Relaxed structures from a DFT study of interstitial Na in Al7BN8 (Cm)

They can include metastable forms and reference structures, such as a clean host or a free molecule. Learned potentials proposed many of the starting structures, and made any amorphous part.

A periodic cell (Al42B6N48Na, atomic moments summing to 0.6 μB), relaxed in r2SCAN:
97
Lattice="9.7657 0 0.0055 4.8829 -9.1373 0.0027 -0.0177 0 -10.5579" pbc="T T T"
Al 5.033 -6.097 -10.534
Al 9.801 -6.083 -10.531
N 12.906 -6.13 -10.473
N 8.021 -3.059 -10.537
Al 4.882 -3.036 -10.541
Al 9.895 -3.042 -10.512
N 3.181 -0.017 -10.531
Al 5.043 -0.013 -10.538
Al 12.313 -7.769 -9.8
N 5.646 -7.638 -9.753
Al 7.479 -7.631 -9.683
N 10.437 -7.593 -9.609
Al 2.484 -4.603 -9.6
N 10.374 -4.586 -9.592
N 5.475 -4.545 -9.621
Al 7.364 -4.542 -9.645
Al 7.413 -1.553 -9.643
Al 2.498 -1.48 -9.613
N 5.525 -1.544 -9.622
N 10.38 -1.491 -9.626
N 13.214 -8.49 -8.347
Al 5.172 -7.833 -8.009
Al 9.778 -1.497 -7.868
N 7.96 -7.721 -7.799
Al 9.873 -7.588 -7.83
Al 4.937 -4.594 -7.839
N 7.855 -4.524 -7.787
Al 9.755 -4.491 -7.838
N 7.883 -1.899 -7.782
Al 4.982 -1.519 -7.846
N 3.085 -1.368 -7.769
N 3.008 -4.574 -7.726
Na 12.742 -6.837 -7.255
Al 7.412 -0.278 -7.052
N 10.476 -9.115 -6.99
N 5.413 -6.213 -7.037
Al 7.314 -6.141 -6.973
N 5.679 -3.086 -6.991
B 7.32 -3.135 -7.013
N 10.38 -2.987 -6.984
N 0.941 -0.069 -6.977
B 2.51 -0.047 -6.96
N 10.554 -5.959 -6.922
Al 2.458 -2.942 -6.902
B 11.887 -5.189 -6.498
N 7.911 -9.109 -5.369
N 7.853 -3.06 -5.385
Al 5.033 -9.117 -5.265
Al 9.8 -9.11 -5.264
N 12.908 -9.086 -5.325
N 12.726 -5.945 -5.266
Al 9.745 -3.016 -5.258
Al 4.879 -6.062 -5.247
N 7.955 -6.081 -5.243
Al 9.817 -6.039 -5.184
N 3.155 -2.955 -5.189
Al 5.016 -3.018 -5.233
N 5.495 -7.572 -4.356
N 10.383 -7.595 -4.354
Al 12.258 -7.6 -4.36
N 5.53 -1.467 -4.356
Al 7.401 -1.477 -4.398
Al 7.377 -7.576 -4.339
N 5.5 -4.57 -4.344
Al 7.374 -4.58 -4.336
N 10.328 -4.497 -4.288
Al 2.451 -4.415 -4.285
Al 2.507 -1.492 -4.318
N 10.39 -1.518 -4.347
Al 4.973 -7.621 -2.573
Al 9.859 -7.592 -2.565
Al 4.966 -4.538 -2.563
Al 4.969 -1.523 -2.58
Al 9.856 -1.506 -2.572
N 7.939 -1.415 -2.584
N 12.824 -7.72 -2.548
N 7.943 -7.475 -2.505
N 7.923 -4.696 -2.497
Al 9.831 -4.564 -2.519
N 3.048 -4.404 -2.459
N 3.057 -1.633 -2.488
N 10.601 -9.133 -1.754
B 7.366 -0.051 -1.779
N 5.567 -9.135 -1.722
Al 7.404 -9.126 -1.682
N 5.718 -6.074 -1.735
B 7.363 -6.071 -1.714
N 10.458 -6.084 -1.692
Al 12.298 -6.084 -1.681
B 2.473 -3.039 -1.679
N 5.557 -3.027 -1.702
Al 7.397 -3.033 -1.704
N 10.604 -3.031 -1.7
N 7.883 -0.088 -0.314
N 7.926 -6.069 -0.127
N 2.997 -3.046 -0.073
Al 0.011 -0.001 -0.005
